Relaxed structures from a DFT study of one Zr atom on free-standing graphene with a four-atom hole (one C and its three neighbours)

They can include metastable forms and reference structures, such as a clean host or a free molecule. Learned potentials proposed many of the starting structures, and made any amorphous part.

A slab (C68Zr, net moment 2 μB), relaxed in r2SCAN+rVV10:
69
Lattice="14.7285 0 0 -7.3642 12.7552 0 0 0 14" pbc="T T F"
C -1.13 1.96 6.57
C -6.233 10.798 6.553
C 12.415 1.219 6.674
C 11.128 2.005 6.748
C -1.174 3.409 6.71
C 11.103 3.455 6.702
C -2.408 4.171 6.695
C 9.861 4.225 6.728
C -2.453 5.621 6.736
C 9.822 5.672 6.711
C 8.588 6.43 6.737
C 11.043 6.376 6.716
C -3.723 7.82 6.729
C 8.543 7.889 6.711
C -4.956 8.585 6.686
C -4.999 10.035 6.688
C 7.264 10.147 6.683
C 5.011 12.423 6.746
C 9.866 1.372 6.817
C 8.643 2.112 6.842
C 8.632 3.538 6.802
C 7.38 5.709 6.818
C -1.241 6.338 6.812
C -1.268 7.771 6.841
C -2.496 8.511 6.798
C 7.301 8.638 6.77
C 5.899 10.89 6.768
C 7.41 1.419 6.922
C 0.018 4.173 6.934
C 7.405 4.277 6.853
C -0.011 5.604 6.914
C 6.15 6.432 6.876
C 6.121 7.863 6.854
C -0.046 8.477 6.921
C 4.879 8.543 6.912
C -2.516 9.942 6.884
C -0.056 9.903 6.942
C 4.83 9.963 6.887
C 1.17 10.604 6.949
C 3.576 10.57 6.92
C -3.741 10.683 6.902
C 1.223 12.023 6.92
C 3.676 11.959 6.86
C 2.47 12.712 6.871
C 0.009 12.753 6.942
C 6.198 2.147 6.987
C 6.185 3.572 6.953
C 4.959 4.296 7.012
C 2.46 5.661 7.035
C 4.934 5.71 6.963
C 1.207 6.338 6.989
C 3.684 6.389 6.991
C 1.183 7.755 6.966
C 3.66 7.806 6.964
C 2.403 8.468 6.975
C 2.374 9.876 6.957
C -1.272 10.633 6.951
C -1.233 12.057 6.988
C 4.92 0.027 7.089
C 4.976 1.447 7.098
C 3.742 3.586 7.122
C 2.482 4.247 7.128
Zr 0.228 0.124 7.186
C 3.787 2.186 7.185
C 1.259 3.493 7.188
C -3.707 12.099 7.154
C 2.49 0.087 7.428
C 2.587 1.492 7.395
C 1.321 2.106 7.447

A slab (C68Zr, net moment 2 μB), relaxed in r2SCAN+rVV10:
69
Lattice="14.7285 0 0 -7.3642 12.7552 0 0 0 14" pbc="T T F"
C 13.592 1.956 6.558
C 8.491 10.797 6.552
C 12.409 1.216 6.681
C -1.179 3.406 6.691
C 11.098 3.453 6.704
C 9.856 4.222 6.736
C 12.315 4.169 6.679
C -2.458 5.619 6.717
C 9.817 5.669 6.706
C 8.583 6.427 6.735
C 11.038 6.374 6.701
C -3.727 7.819 6.719
C 8.538 7.887 6.704
C 9.768 8.583 6.678
C -5.003 10.034 6.69
C 7.259 10.144 6.681
C 11.123 2.003 6.766
C 8.628 3.535 6.833
C 7.375 5.706 6.83
C -1.245 6.335 6.797
C -1.272 7.769 6.841
C -2.5 8.51 6.8
C 7.296 8.635 6.767
C 5.894 10.885 6.772
C 5.006 12.421 6.768
C 9.862 1.369 6.861
C 8.639 2.11 6.892
C 0.013 4.17 6.914
C 7.401 4.274 6.883
C -0.016 5.601 6.898
C 6.146 6.429 6.886
C 6.116 7.86 6.857
C -0.051 8.474 6.938
C 4.875 8.539 6.922
C -2.521 9.94 6.905
C 4.826 9.959 6.903
C -3.746 10.681 6.92
C 3.672 11.957 6.902
C 2.467 12.709 6.926
C 7.406 1.417 6.987
C 6.195 2.145 7.047
C 6.181 3.57 6.994
C 4.954 4.293 7.04
C 2.455 5.657 7.036
C 4.929 5.706 6.978
C 1.203 6.334 6.984
C 3.679 6.385 6.999
C 1.178 7.752 6.977
C 3.655 7.803 6.977
C 2.399 8.465 6.997
C -0.061 9.9 6.982
C 2.371 9.873 6.998
C -1.277 10.63 6.994
C 1.166 10.601 7.002
C 3.572 10.567 6.958
C 1.219 12.02 6.985
C -1.238 12.054 7.049
C 0.005 12.75 7.011
C 4.915 0.023 7.142
C 3.737 3.583 7.147
C 2.477 4.243 7.131
Zr 0.218 0.123 7.181
C 4.972 1.444 7.155
C 3.782 2.184 7.224
C 1.253 3.489 7.179
C -3.714 12.096 7.186
C 2.48 0.084 7.448
C 2.579 1.49 7.417
C 1.312 2.103 7.444
